Relaxed structures: Pnma YAlO3(001) on Ia-3 Y2O3(110)

2 cells of YAlO3(001) on 1 of Y2O3(110), with [110] along [1-1-1]; the film is strained by +1.7% and −0.3% in the plane and −0.4% along its normal. The learned potential PET-MAD placed the film on the substrate, for up to three pairs of terminations. DFT then relaxed up to 6 Å on each side of the interface, with the rest of the substrate held and the rest of the film rigid, and the same atoms of each slab alone.

The interface (28 Al, 144 O and 68 Y atoms), relaxed in r2SCAN+rVV10:
240
Lattice="9.167 0 0 -3.0557 8.6428 0 0 0 50.4" pbc="T T F"
O 0.858 4.26 6.95
O 3.828 2.338 7.013
Y 4.315 0.217 7.139
O 6.652 5.924 7.168
O 2.449 6.985 7.211
Y 1.542 2.227 7.318
Y 4.61 6.529 7.345
O -0.659 1.963 7.52
Y -1.24 4.171 7.492
O 2.268 0.02 7.557
Y 1.724 5.346 8.659
O 4.039 5.229 8.936
O 5.252 7.834 8.894
O 5.252 0.819 8.958
Y 4.409 2.998 9.049
Y -1.715 7.266 8.969
O 2.087 3.108 9.236
O 6.603 3.384 9.191
O -0.465 5.402 9.192
Y 7.477 1.26 9.296
O -0.732 8.544 10.606
O 2.057 6.441 10.68
Y 4.379 6.633 10.726
O -0.462 2.312 10.872
Y -1.515 4.332 10.944
Y 4.58 0.002 10.959
O 6.586 6.342 11.007
Y 1.736 2.026 11.176
O 4.054 2.213 11.176
O 6.852 0.077 11.268
O 6.584 3.242 12.645
Y -1.329 7.422 12.566
O -0.473 5.26 12.726
O 4.05 5.587 12.653
Y 7.838 1.361 12.809
Y 1.726 5.683 12.809
O 2.061 3.468 12.891
O 0.862 0.806 12.973
O 0.861 7.841 12.964
Y 4.385 3.381 13.052
Y 7.441 4.462 14.437
O -2.329 6.713 14.442
O 3.917 8.638 14.361
O 3.783 1.839 14.599
Y 1.528 2.161 14.68
Y 4.583 6.482 14.68
O -0.727 2.482 14.761
O 2.329 6.251 14.918
Y 1.726 8.502 14.923
O 5.25 4.326 14.999
Y 7.838 0.94 16.308
O 2.194 3.515 16.387
O -0.862 5.123 16.396
O 0.994 0.853 16.469
Y 4.385 2.96 16.551
Y -1.726 7.282 16.551
O 0.473 7.704 16.634
O 5.638 1.08 16.715
O 5.117 7.377 16.707
Y 1.329 5.542 16.794
O 5.385 4.231 18.103
O 8.173 2.119 18.185
Y 1.329 2.301 18.179
O 2.583 6.624 18.341
Y 4.583 0 18.422
Y -1.528 4.321 18.422
O 3.529 2.018 18.504
O 0.727 4.412 18.742
Y 4.782 6.342 18.666
O -2.061 6.524 18.66
Y 4.784 3.103 20.044
O 0.994 1.26 20.139
O 0.468 7.55 20.118
O 5.639 0.94 20.202
Y 7.833 1.363 20.277
Y 1.728 5.678 20.295
O 5.124 7.791 20.379
O 6.975 3.529 20.469
O 3.926 5.132 20.461
Y -1.722 7.705 20.53
Y 4.389 0.135 21.922
O 3.751 2.397 21.895
O 0.866 4.322 21.868
O 6.855 6.169 22.111
Y 1.524 2.159 22.18
Y 4.578 6.486 22.181
O 2.332 6.793 22.226
O 8.428 1.91 22.385
O 2.196 0.005 22.502
Y -1.32 4.18 22.46
O 5.318 0.824 23.766
Y 1.775 5.266 23.789
O 4.064 5.195 23.919
Y 4.427 2.954 23.958
Y -1.722 7.265 24.013
O 5.208 7.776 23.984
Y 7.39 1.171 24.152
O 1.987 3.039 24.211
O 6.649 3.41 24.192
O -0.41 5.353 24.282
O 1.984 6.616 25.657
O 6.638 6.215 25.818
Y 4.391 6.534 25.789
O -1.078 8.595 25.797
O 4.007 2.046 25.874
O -0.582 2.13 25.852
Y -1.372 4.385 26.075
Y 1.736 2.24 26.268
O 6.76 0.047 26.487
Y 1.323 8.588 26.496
O 3.206 4.555 26.557
Al 7.424 1.562 27.048
Al 1.601 5.524 27.069
Al -1.646 7.402 27.065
O 6.155 2.779 27.158
Al 4.39 3.3 27.188
O -0.121 6.432 27.268
O 0.782 3.968 27.646
O 3.188 2.375 28.147
O 6.102 6.922 28.08
O -1.211 8.641 28.438
O 8.188 1.804 28.583
O 4.829 4.371 28.618
O 2.246 6.244 28.559
O 4.495 0.032 28.872
O 7.493 4.472 29.051
Al -0.179 3.384 29.415
Al 5.928 5.617 29.415
Al 2.898 1.189 29.461
Y 2.749 4.192 29.495
Y -0.008 6.794 29.547
Y 5.97 8.612 29.535
Y 6.133 2.664 29.646
Al 2.841 7.636 29.636
O 1.343 2.332 29.936
O 4.46 6.829 29.984
O 6.526 0.533 30.549
O 0.533 4.814 30.521
O 4.053 2.284 30.608
O -2.049 6.649 30.585
O 2.564 0.124 30.992
O 8.078 2.715 31.039
O 5.604 4.503 31.069
O 1.936 7.024 31.073
O -0.086 0.259 31.672
O 2.97 4.58 31.672
Y 4.586 0.378 32.034
Y -1.525 4.7 32.034
Al 7.486 1.242 32.103
Al 4.43 3.402 32.103
Al 1.375 5.563 32.103
Al -1.681 7.724 32.103
Y 1.22 2.105 32.174
Y 4.276 6.426 32.174
O 5.891 2.225 32.533
O -0.22 6.547 32.533
O 3.263 2.33 33.166
O 0.755 4.107 33.167
O 6.319 6.652 33.166
O 3.811 8.428 33.167
O 1.735 0.169 33.615
O 8.396 1.947 33.612
O 4.79 4.491 33.615
O 2.284 6.268 33.612
O 4.363 0.063 34.247
O 7.419 4.385 34.247
Y 2.747 4.268 34.607
Y 5.803 8.589 34.607
Al 2.903 1.242 34.678
Y 6.113 2.541 34.746
Al -0.152 3.402 34.678
Al 5.958 5.564 34.678
Y 0.002 6.862 34.746
Al 2.903 7.724 34.678
O 1.442 2.421 35.107
O 4.498 6.742 35.107
O 6.576 0.538 35.741
O 4.072 2.317 35.738
O 0.465 4.86 35.741
O -2.04 6.638 35.738
O 2.544 0.156 36.19
O 8.105 2.698 36.186
O 5.599 4.477 36.19
O 1.994 7.02 36.186
O -0.086 0.259 36.819
O 2.97 4.58 36.819
Y 4.586 0.378 37.181
Al 7.486 1.242 37.249
Y -1.525 4.7 37.181
Al 1.375 5.563 37.249
Y 1.22 2.105 37.321
Al 4.43 3.402 37.25
Y 4.276 6.426 37.321
Al -1.681 7.724 37.25
O 5.891 2.225 37.68
O -0.22 6.547 37.68
O 0.763 4.084 38.294
O 3.818 8.405 38.294
O 3.285 2.358 38.357
O 6.341 6.68 38.357
O 1.717 0.216 38.701
O 4.772 4.537 38.701
O 8.37 1.936 38.8
O 2.258 6.258 38.8
O 4.404 0.069 39.367
O 7.46 4.39 39.367
Al 2.907 1.235 39.815
Al -0.165 3.404 39.821
Y 2.764 4.273 39.826
Al 5.962 5.557 39.815
Al 2.89 7.726 39.821
Y 5.82 8.594 39.826
Y 6.07 2.495 39.891
Y -0.041 6.816 39.891
O 1.405 2.398 40.274
O 4.46 6.719 40.274
O 6.642 0.513 40.812
O 0.53 4.835 40.812
O 3.941 2.3 41.048
O -2.17 6.621 41.048
O 2.582 0 41.082
O 5.638 4.322 41.082
O 8.096 2.657 41.53
O 1.985 6.979 41.53
O -0.078 0.239 42.241
O 2.978 4.56 42.241
Al 7.263 1.169 42.387
Al 4.669 3.666 42.411
Al 1.152 5.491 42.387
Al -1.442 7.987 42.411
Y 4.424 0.4 42.545
Y 1.182 2.329 42.499
Y 7.479 4.721 42.545
Y 4.237 6.651 42.499
O 5.78 2.272 42.84
O -0.331 6.593 42.84
O 2.372 0.717 43.446
O 0.454 4.154 43.381
O 5.427 5.039 43.446
O 3.509 8.476 43.381

The strained slab of Pnma YAlO3(001) alone (28 Al, 84 O and 28 Y atoms), relaxed in r2SCAN+rVV10:
140
Lattice="9.167 0 0 -3.0557 8.6428 0 0 0 30.72" pbc="T T F"
O 3.662 1.787 6.577
O 6.473 5.645 6.617
O -1.303 8.422 6.578
O -0.693 2.079 6.716
O 2.207 6.801 6.671
O 3.095 4.421 7.212
Y 0.901 8.408 7.286
Y 1.518 1.823 7.402
Al -1.806 6.987 7.383
Y 4.345 6.245 7.547
Y -1.417 4.103 7.556
Al 4.244 3.071 7.673
Al 1.591 5.455 7.701
Al 7.374 1.329 7.844
O 6.002 2.482 7.919
O -0.193 6.285 7.884
O 0.763 3.954 8.477
O 3.953 8.373 8.46
O 6.276 6.856 8.804
O 3.236 2.431 8.966
O 4.857 4.532 9.093
O 1.784 0.259 9.157
O 2.276 6.182 9.226
O 8.238 1.953 9.297
O 1.315 8.626 9.626
O 7.461 4.428 9.751
Al 2.894 1.225 10.244
Al -0.129 3.372 10.239
Y 2.801 4.239 10.192
Al 5.955 5.607 10.181
Al 2.894 7.706 10.176
Y 5.88 8.607 10.172
Y 6.091 2.601 10.329
Y -0.021 6.837 10.253
O 1.4 2.43 10.727
O 4.487 6.769 10.667
O 6.552 0.551 11.234
O 0.479 4.86 11.248
O 4.082 2.27 11.347
O -2.037 6.629 11.301
O 2.557 0.128 11.731
O 5.59 4.472 11.708
O 1.973 7.034 11.729
O 8.081 2.728 11.767
O -0.084 0.262 12.378
O 2.972 4.583 12.378
Y 4.589 0.381 12.739
Y -1.523 4.703 12.739
Al 7.488 1.244 12.808
Al 4.433 3.405 12.809
Al 1.377 5.566 12.808
Al -1.678 7.726 12.809
Y 1.223 2.108 12.879
Y 4.279 6.429 12.879
O 5.894 2.228 13.239
O -0.218 6.549 13.239
O 3.265 2.333 13.871
O 0.757 4.11 13.873
O 6.321 6.654 13.871
O 3.813 8.431 13.873
O 1.737 0.172 14.32
O 8.398 1.95 14.317
O 4.793 4.494 14.32
O 2.287 6.271 14.317
O 4.365 0.066 14.952
O 7.421 4.388 14.952
Y 2.75 4.27 15.312
Y 5.806 8.592 15.312
Al 2.905 1.245 15.383
Al -0.15 3.405 15.383
Al 5.961 5.566 15.383
Al 2.906 7.727 15.383
Y 6.116 2.543 15.451
Y 0.005 6.865 15.451
O 1.445 2.424 15.813
O 4.5 6.745 15.813
O 6.579 0.541 16.447
O 4.074 2.32 16.443
O 0.467 4.862 16.447
O -2.037 6.641 16.443
O 2.546 0.159 16.895
O 8.107 2.701 16.891
O 5.602 4.48 16.895
O 1.996 7.022 16.891
O -0.084 0.262 17.524
O 2.972 4.583 17.524
Y 4.589 0.381 17.886
Y -1.523 4.703 17.886
Al 7.488 1.244 17.955
Y 1.223 2.108 18.026
Al 4.433 3.405 17.956
Al 1.377 5.566 17.955
Y 4.279 6.429 18.026
Al -1.678 7.726 17.956
O 5.894 2.228 18.385
O -0.218 6.549 18.385
O 0.765 4.087 18.999
O 3.821 8.408 18.999
O 3.287 2.361 19.062
O 6.343 6.682 19.062
O 1.719 0.219 19.406
O 4.775 4.54 19.406
O 8.372 1.939 19.505
O 2.261 6.26 19.505
O 4.407 0.072 20.073
O 7.462 4.393 20.073
Al 2.909 1.238 20.52
Al -0.163 3.407 20.526
Y 2.767 4.276 20.531
Al 5.965 5.559 20.52
Al 2.893 7.728 20.526
Y 5.822 8.597 20.531
Y 6.073 2.498 20.596
Y -0.038 6.819 20.596
O 1.407 2.4 20.98
O 4.463 6.722 20.98
O 6.644 0.516 21.517
O 0.533 4.837 21.517
O 2.584 0.003 21.788
O 3.943 2.302 21.753
O 5.64 4.325 21.788
O -2.168 6.624 21.753
O 8.099 2.66 22.236
O 1.988 6.981 22.236
O -0.075 0.242 22.946
O 2.98 4.563 22.946
Al 7.266 1.172 23.092
Al 4.672 3.669 23.117
Al 1.154 5.493 23.092
Al -1.439 7.99 23.117
Y 1.184 2.332 23.204
Y 4.24 6.653 23.204
Y 4.426 0.403 23.251
Y 7.482 4.724 23.251
O 5.783 2.274 23.545
O -0.329 6.596 23.545
O 0.456 4.157 24.086
O 3.512 8.479 24.086
O 2.374 0.72 24.151
O 5.43 5.041 24.151

The interface (28 Al, 144 O and 68 Y atoms), relaxed in r2SCAN+rVV10:
240
Lattice="9.167 0 0 -3.0557 8.6428 0 0 0 50.4" pbc="T T F"
O 5.155 0.825 7.061
Y 1.737 5.123 7.108
O 3.927 5.138 7.148
O 5.423 8.007 7.074
Y 4.38 2.929 7.309
O -0.431 5.522 7.271
Y -1.753 7.263 7.322
O 2.05 3.072 7.395
Y 7.308 1.183 7.482
O 6.492 3.27 7.457
Y 4.395 6.605 8.687
O -0.757 8.548 8.687
O 2.039 6.404 8.818
Y -1.496 4.283 8.937
O -0.489 2.272 8.971
Y 1.501 8.625 9.004
O 6.604 6.33 9.093
O 6.793 0.095 9.34
Y 1.686 2.013 9.29
O 4.019 2.173 9.333
O 4.067 5.609 10.73
Y -1.328 7.403 10.703
O 6.594 3.25 10.751
O -0.473 5.261 10.835
Y 7.82 1.367 10.914
Y 1.728 5.679 10.933
O 2.052 3.471 11
O 0.85 0.788 11.089
O 0.835 7.836 11.076
Y 4.398 3.394 11.154
Y 7.441 4.462 12.54
O -2.329 6.713 12.545
O 3.917 8.638 12.464
O 3.783 1.839 12.702
Y 1.528 2.161 12.783
Y 4.583 6.482 12.783
O -0.727 2.482 12.864
O 2.329 6.251 13.021
Y 1.726 8.502 13.026
O 5.25 4.326 13.102
Y 7.838 0.94 14.411
O 2.194 3.515 14.49
O -0.862 5.123 14.499
O 0.994 0.853 14.572
Y 4.385 2.96 14.654
Y -1.726 7.282 14.654
O 0.473 7.704 14.737
O 5.638 1.08 14.818
O 5.117 7.377 14.81
Y 1.329 5.542 14.897
O 5.385 4.231 16.206
O 8.173 2.119 16.288
Y 1.329 2.301 16.282
O 2.583 6.624 16.444
Y 4.583 0 16.525
Y -1.528 4.321 16.525
O 3.529 2.018 16.607
O 0.727 4.412 16.845
Y 4.782 6.342 16.769
O -2.061 6.524 16.763
O 0.994 1.265 18.241
Y 4.782 3.101 18.153
O 0.473 7.563 18.233
O 5.638 0.939 18.314
Y 7.838 1.361 18.397
Y 1.726 5.683 18.397
O 5.117 7.789 18.479
O 6.973 3.52 18.552
O 3.917 5.128 18.561
Y -1.726 7.703 18.64
O 0.855 4.323 19.94
Y 4.379 0.149 20.034
O 3.798 2.398 20.046
Y 1.532 2.165 20.238
O 6.844 6.157 20.192
Y 4.598 6.475 20.277
O 2.346 6.82 20.348
O 8.437 1.921 20.495
Y -1.318 4.171 20.476
O 2.176 -0.001 20.57
Y 1.77 5.294 21.908
O 5.247 0.839 22.008
O 5.26 7.818 22.045
O 4.081 5.179 22.066
Y 4.375 2.971 22.186
O 2.11 3.087 22.241
O 6.561 3.396 22.208
Y -1.719 7.271 22.184
O -0.462 5.401 22.3
Y 7.45 1.21 22.42
O -0.654 8.602 23.486
O -0.407 2.394 23.682
O 2.119 6.491 23.703
Y -1.481 4.284 23.841
Y 4.358 6.689 23.806
Y 1.523 8.577 23.944
Y 1.667 1.895 23.991
O 6.589 6.245 24.253
O 6.882 0.172 24.41
O 3.936 2.247 24.407
O 1.475 2.506 26.108
O -1.269 4.377 26.062
O 4.433 6.663 26.068
O 4.745 0.029 26.154
Y 6.67 6.321 26.484
Y 3.75 2.078 26.598
O 2.23 0.069 26.675
Y 6.895 0.086 26.722
O 5.327 4.311 26.686
Y 0.752 4.393 27.088
Al 0.791 1.128 27.165
Al 6.847 3.314 27.16
Al 3.818 5.403 27.181
Al 0.657 7.645 27.193
O 8.221 1.972 27.258
O 2.043 6.223 27.299
O 5.654 2.058 27.92
O -0.523 6.378 27.912
O 6.086 8.198 27.865
O 3.052 3.879 27.953
O 1.425 1.752 28.699
O 7.216 4.151 28.676
O 4.507 6.031 28.683
O 1.035 8.47 28.715
O 3.651 8.489 29.091
O 0.613 4.193 29.22
Al 5.26 1.01 29.536
Y 5.106 4.031 29.528
Al 5.232 7.511 29.517
Y -1.054 8.36 29.527
Al 2.222 3.167 29.598
Al -0.894 5.368 29.583
Y -0.705 2.329 29.679
Y 2.365 6.672 29.68
O 3.813 2.213 29.982
O 6.838 6.538 29.981
O 8.94 0.314 30.606
O 6.408 2.104 30.617
O 2.837 4.633 30.631
O 0.28 6.437 30.624
O 1.309 2.499 31.141
O -1.218 4.282 31.132
O 4.347 6.833 31.12
O 1.861 8.595 31.128
O 2.268 0.048 31.723
O 5.323 4.369 31.723
Y 6.934 0.171 32.084
Y 0.823 4.492 32.084
Al 0.67 1.032 32.154
Y 3.572 1.895 32.224
Al 6.782 3.193 32.153
Al 3.726 5.354 32.154
Y 6.628 6.216 32.224
Al 0.67 7.514 32.153
O 8.24 2.017 32.584
O 2.129 6.338 32.584
O 5.615 2.123 33.218
O 3.104 3.895 33.217
O -0.496 6.444 33.218
O 6.16 8.217 33.217
O 1.576 1.734 33.665
O 7.143 4.285 33.662
O 4.632 6.056 33.665
O 1.032 8.607 33.662
O 0.6 4.177 34.297
O 3.656 8.498 34.297
Al 5.253 1.033 34.728
Al 2.198 3.193 34.728
Y 5.102 4.055 34.657
Al -0.858 5.354 34.728
Al 5.254 7.514 34.728
Y -1.009 8.376 34.657
Y -0.703 2.332 34.796
Y 2.352 6.653 34.796
O 3.796 2.209 35.158
O 6.852 6.53 35.158
O 8.933 0.332 35.788
O 6.422 2.101 35.792
O 2.822 4.653 35.788
O 0.31 6.422 35.792
O 1.294 2.493 36.24
O -1.219 4.262 36.236
O 4.35 6.814 36.24
O 1.837 8.583 36.236
O 2.268 0.048 36.87
O 5.323 4.369 36.87
Y 6.934 0.171 37.231
Y 0.823 4.492 37.231
Al 0.67 1.032 37.3
Al 6.782 3.193 37.3
Al 3.726 5.354 37.3
Al 0.67 7.514 37.3
Y 3.572 1.895 37.371
Y 6.628 6.216 37.371
O 8.24 2.017 37.73
O 2.129 6.338 37.73
O 5.601 2.115 38.334
O 3.106 3.883 38.335
O -0.51 6.437 38.334
O 6.161 8.204 38.335
O 1.589 1.734 38.811
O 7.138 4.293 38.81
O 4.645 6.056 38.811
O 1.026 8.614 38.81
O 0.593 4.163 39.452
O 3.649 8.484 39.452
Y 5.11 4.069 39.807
Y -1.002 8.39 39.807
Al 5.249 1.028 39.876
Al 2.197 3.186 39.875
Al -0.862 5.35 39.876
Al 5.253 7.508 39.875
Y -0.689 2.352 39.971
Y 2.367 6.673 39.971
O 3.81 2.23 40.31
O -2.302 6.551 40.31
O 8.991 0.322 40.816
O 6.394 2.158 40.817
O 2.88 4.643 40.816
O 0.282 6.479 40.817
O 1.323 2.451 41.439
O -1.265 4.28 41.437
O 4.378 6.773 41.439
O 1.791 8.602 41.437
O 2.322 0.127 42.266
O 5.378 4.448 42.266
Al 0.555 0.945 42.358
Al 6.74 3.055 42.358
Al 3.611 5.266 42.358
Al 0.628 7.376 42.358
Y 6.933 0.165 42.538
Y 3.681 2.053 42.522
Y 0.821 4.487 42.538
Y 6.737 6.374 42.522
O 8.289 2.082 42.752
O 2.177 6.403 42.752
O 5.701 1.897 43.335
O 2.866 3.903 43.338
O -0.411 6.218 43.335
O 5.921 8.225 43.338

The strained slab of Pnma YAlO3(001) alone (28 Al, 84 O and 28 Y atoms), relaxed in r2SCAN+rVV10:
140
Lattice="9.167 0 0 -3.0557 8.6428 0 0 0 30.24" pbc="T T F"
O 4.805 0.158 6.513
O 1.53 2.476 6.513
O -1.306 4.481 6.513
O 4.584 6.796 6.513
O 5.277 4.3 7.09
O -0.834 8.622 7.09
Y 6.827 0.011 7.321
Y 3.58 1.9 7.297
Y 0.716 4.333 7.321
Y 6.635 6.222 7.297
Al 0.79 1.12 7.491
Al 6.83 3.332 7.491
Al 3.846 5.441 7.491
Al 0.719 7.652 7.491
O 8.19 1.938 7.587
O 2.078 6.259 7.587
O 5.664 2.101 8.399
O 3.075 3.931 8.4
O -0.448 6.422 8.399
O 6.13 8.253 8.399
O 1.515 1.742 9.031
O 7.174 4.222 9.031
O 4.571 6.063 9.031
O 1.063 8.543 9.031
O 0.594 4.159 9.533
O 3.65 8.481 9.533
Y 5.086 4.031 9.886
Y -1.025 8.352 9.886
Al 5.262 1.033 9.969
Y -0.708 2.318 10.043
Al 2.201 3.197 9.97
Al -0.849 5.354 9.969
Y 2.348 6.64 10.043
Al 5.257 7.518 9.97
O 3.803 2.216 10.382
O -2.308 6.537 10.382
O 8.93 0.326 11.027
O 6.424 2.098 11.027
O 2.819 4.647 11.027
O 0.312 6.419 11.027
O 1.294 2.502 11.506
O -1.202 4.267 11.505
O 4.349 6.823 11.506
O 1.853 8.588 11.505
O 2.271 0.046 12.116
O 5.327 4.368 12.116
Y 6.937 0.17 12.478
Al 0.673 1.031 12.547
Al 6.785 3.191 12.547
Y 0.826 4.491 12.478
Al 3.729 5.352 12.547
Al 0.673 7.513 12.547
Y 3.576 1.893 12.617
Y 6.631 6.214 12.617
O 8.243 2.016 12.977
O 2.132 6.337 12.977
O 5.618 2.122 13.611
O 3.107 3.894 13.61
O -0.493 6.443 13.611
O 6.163 8.216 13.61
O 1.579 1.733 14.059
O 7.146 4.284 14.056
O 4.635 6.054 14.059
O 1.035 8.605 14.056
O 0.603 4.176 14.69
O 3.659 8.497 14.69
Al 5.257 1.032 15.122
Al 2.202 3.192 15.121
Y 5.106 4.054 15.051
Al -0.855 5.353 15.122
Al 5.257 7.513 15.121
Y -1.006 8.375 15.051
Y -0.7 2.33 15.19
Y 2.356 6.652 15.19
O 3.8 2.208 15.551
O 6.855 6.529 15.551
O 8.937 0.331 16.182
O 6.425 2.099 16.185
O 2.825 4.652 16.182
O 0.313 6.421 16.185
O 1.297 2.491 16.633
O -1.216 4.26 16.629
O 4.353 6.812 16.633
O 1.84 8.582 16.629
O 2.271 0.046 17.263
O 5.327 4.368 17.263
Y 6.937 0.17 17.625
Y 0.826 4.491 17.625
Al 0.673 1.031 17.694
Al 6.785 3.191 17.693
Al 3.729 5.352 17.694
Al 0.673 7.513 17.693
Y 3.576 1.893 17.764
Y 6.631 6.214 17.764
O 8.243 2.016 18.124
O 2.132 6.337 18.124
O 5.604 2.114 18.728
O 3.109 3.881 18.728
O -0.507 6.435 18.728
O 6.164 8.203 18.728
O 1.592 1.733 19.204
O 7.141 4.292 19.204
O 4.648 6.054 19.204
O 1.029 8.613 19.204
O 0.596 4.161 19.846
O 3.652 8.483 19.846
Y 5.113 4.068 20.2
Y -0.999 8.389 20.2
Al 5.252 1.027 20.27
Al 2.2 3.185 20.269
Al -0.859 5.348 20.27
Al 5.256 7.506 20.269
Y -0.686 2.351 20.364
Y 2.37 6.672 20.364
O 3.813 2.228 20.704
O -2.299 6.55 20.704
O 8.994 0.32 21.209
O 6.397 2.156 21.21
O 2.883 4.642 21.209
O 0.286 6.478 21.21
O 1.326 2.45 21.832
O -1.262 4.279 21.831
O 4.382 6.771 21.832
O 1.794 8.6 21.831
O 2.326 0.126 22.66
O 5.381 4.447 22.66
Al 0.559 0.944 22.752
Al 6.743 3.053 22.752
Al 3.614 5.265 22.752
Al 0.632 7.375 22.752
Y 6.936 0.164 22.932
Y 3.685 2.051 22.916
Y 0.825 4.485 22.932
Y 6.74 6.373 22.916
O 8.292 2.081 23.146
O 2.18 6.402 23.146
O 5.704 1.895 23.728
O 2.869 3.902 23.732
O -0.408 6.217 23.728
O 5.924 8.223 23.732
